Relaxed crystal structures

Hf6BeSb2 (P-62m), relaxed in r2SCAN+rVV10:
{"group": "P-62m", "cell": {"a": 7.506, "c": 3.721}, "sites": [["Hf", "3f", 0.3963, 0, 0], ["Hf", "3g", 0.7657, 0, 0.5], ["Be", "1a", 0, 0, 0], ["Sb", "2d", "1/3", "2/3", 0.5]]}

Zr10In3Sb3 (P-62m), relaxed in r2SCAN+rVV10:
{"group": "P-62m", "cell": {"a": 8.486, "c": 5.76}, "sites": [["Zr", "3f", 0.2477, 0, 0], ["Zr", "3g", 0.7534, 0, 0.5], ["Zr", "4h", "1/3", "2/3", 0.2495], ["In", "3f", 0.6088, 0, 0], ["Sb", "3g", 0.392, 0, 0.5]]}

Hf10In3Sb3 (Fmm2), relaxed in r2SCAN+rVV10:
{"group": "Fmm2", "cell": {"a": 5.608, "b": 15.593, "c": 15.644}, "sites": [["Hf", "8d", 0.2482, 0, 0], ["Hf", "8c", 0, 0.176, 0.0982], ["Hf", "8c", 0, 0.1763, 0.9], ["Hf", "8c", 0, 0.0992, 0.325], ["Hf", "8c", 0, 0.0988, 0.675], ["In", "8b", 0.25, 0.25, 0.7494], ["In", "4a", 0, 0, 0.1659], ["Sb", "4a", 0, 0, 0.8346], ["Sb", "8c", 0, 0.335, 0]]}

Hf6BeSb2 (P-62m), relaxed in PBEsol:
{"group": "P-62m", "cell": {"a": 7.48, "c": 3.695}, "sites": [["Hf", "3f", 0.3949, 0, 0], ["Hf", "3g", 0.7654, 0, 0.5], ["Be", "1a", 0, 0, 0], ["Sb", "2d", "1/3", "2/3", 0.5]]}
